Relaxed structures from a DFT study of an O vacancy holding one H in amorphous InGaZnO4

They can include metastable forms and reference structures, such as a clean host or a free molecule. Learned potentials proposed many of the starting structures, and made any amorphous part.

A periodic cell (Ga24HIn24O95Zn24, charge +1), relaxed in HSE06:
168
Lattice="12.9318 0 0 0 12.9318 0 0 0 12.9318" pbc="T T T"
O 11.108 1.675 0.054
In 7.825 3.666 0.058
O 12.91 6.287 0.235
Zn 2.66 9.65 0.211
O 4.4 8.735 0.315
Zn 10.954 6.081 0.366
O 7.89 1.459 0.483
O 1.802 11.609 0.465
O 2.338 1.361 0.637
Ga 3.131 5.368 0.747
In 6.075 7.042 0.673
O 4.96 0.903 0.851
Ga 1.423 2.93 0.852
O 7.628 5.66 0.925
O 0.994 9.121 0.938
Ga 0.169 10.793 1.002
In 5.532 10.302 1.108
O 4.748 5.663 1.442
In 10.989 3.27 1.516
Ga 0.49 7.49 1.523
Ga 8.646 11.621 1.502
Zn 10.378 8.595 1.627
O 6.743 8.707 1.792
Zn 2.625 12.757 1.82
O 2.182 4.246 1.93
O 6.821 11.808 1.949
O 12.911 2.62 1.972
O 8.916 3.379 1.981
O 10.836 5.352 2.244
O 9.443 10.154 2.256
O 4.076 11.261 2.421
O 1.8 6.643 2.473
O 9.575 12.892 2.474
In 8.707 5.42 2.642
In 8.317 1.544 2.684
O 12.125 8.123 2.717
O 12.591 11.12 2.713
In 5.242 0.169 2.902
O 9.37 7.445 3.046
O 6.38 1.851 3.231
Zn 5.226 5.244 3.184
O 3.052 0.748 3.43
Ga 1.379 4.95 3.436
In 8.037 8.985 3.393
Zn 10.96 11.89 3.421
Ga 12.864 2.295 3.807
O 11.088 2.741 3.843
O 4.609 7.056 3.807
Ga 2.813 7.371 3.827
O 2.365 9.114 3.799
Zn 0.34 9.61 3.754
O 7.047 4.969 3.874
In 11.165 6.621 3.932
Zn 3.171 2.589 4.022
Ga 3.64 10.461 4.051
O 1.399 3.279 4.3
O 4.479 3.891 4.389
O 12.806 5.461 4.439
O 0.208 0.677 4.609
O 5.199 9.793 4.79
In 6.41 3.117 4.87
O 2.385 5.849 4.903
O 5.443 12.573 4.94
Ga 1.938 0.226 5.042
O 8.499 2.259 4.98
O 9.415 5.171 4.959
Ga 9.997 3.344 5.15
O 7.192 7.53 5.087
O 8.178 10.09 5.124
Ga 5.392 8.026 5.153
O 2.63 11.482 5.155
O 10.659 12.057 5.294
Zn 6.601 11.161 5.439
Ga 7.602 5.725 5.586
O 0.15 9.638 5.644
Zn 4.167 5.45 5.827
O 3.016 1.488 5.92
O 11.143 7.251 5.931
Ga 0.862 5.459 6.039
Zn 12.08 12.871 6.292
O 6.167 4.81 6.356
Ga 9.503 11.18 6.424
O 4.438 7.352 6.534
In 4.77 0.573 6.645
Zn 8.094 1.224 6.582
Ga 12.538 8.247 6.646
Zn 1.54 10.66 6.574
O 6.261 2.071 6.706
O 7.862 12.174 6.746
In 8.126 8.477 6.771
O 10.493 3.577 6.887
O 0.67 3.855 6.888
O 0.987 12.565 6.957
In 10.363 5.688 7.098
O 0.833 6.893 7.121
O 9.777 9.493 7.189
O 8.393 6.372 7.275
In 2.344 2.769 7.385
O 3.469 4.544 7.416
O 6.403 9.19 7.673
In 5.35 3.691 8.037
O 2.542 9.905 7.994
O 10.445 11.78 8.004
O 11.823 1.145 8.102
In 4.219 8.727 8.057
In 12.145 3.294 8.292
O 5.175 12.406 8.342
O 4.134 1.95 8.367
O 12.447 8.754 8.406
O 11.728 5.359 8.544
O 8.579 1.157 8.57
Zn 10.947 9.99 8.736
In 7.186 12.4 8.788
Ga 10.293 0.423 8.906
In 0.725 0.163 8.954
Zn 3.018 5.694 8.963
Zn 0.002 6.734 9
O 1.315 2.28 9.129
O 6.854 4.146 9.348
Zn 7.892 5.87 9.272
O 3.106 7.504 9.369
Ga 6.867 9.23 9.505
In 1.273 9.452 9.587
Ga 4.458 0.71 9.739
O 0.107 11.216 9.678
Zn 7.548 2.35 9.902
O 7.784 7.737 9.913
O 7.724 10.798 9.878
O 4.228 4.437 9.988
O 5.094 9.296 9.99
O 3.063 12.372 10.139
O 11.378 2.998 10.232
O 1.355 5.3 10.152
O 9.583 5.75 10.233
O 6.316 0.791 10.42
O 10.295 9.45 10.515
In 2.346 3.451 10.714
O 10.259 12.802 10.68
O 0.232 7.85 10.761
Zn 4.17 10.851 10.764
Ga 10.083 4.145 10.913
Zn 9.441 7.633 10.928
O 0.244 0.583 11.105
Ga 5.747 4.753 11.084
Zn 9.241 10.969 11.098
O 3.611 1.699 11.177
O 8.804 2.798 11.246
O 2.641 9.629 11.196
Zn 11.974 11.905 11.174
In 3.955 7.867 11.257
H 7.389 5.034 11.477
Ga 12.233 2.133 11.632
Ga 0.999 6.391 11.624
O 5.467 6.529 11.667
Zn 11.767 8.907 11.728
In 2.159 0.168 11.873
O 0.681 3.233 12.116
Zn 9.468 0.999 12.238
O 5.845 3.305 12.296
O 5.318 11.381 12.257
O 2.593 6.656 12.482
In 6.537 0.094 12.559
O 11.876 10.671 12.618
O 8.505 11.886 12.624
O 3.182 3.797 12.667
O 10.393 4.395 12.697
Ga 4.346 2.338 12.815
O 10.405 7.844 12.767
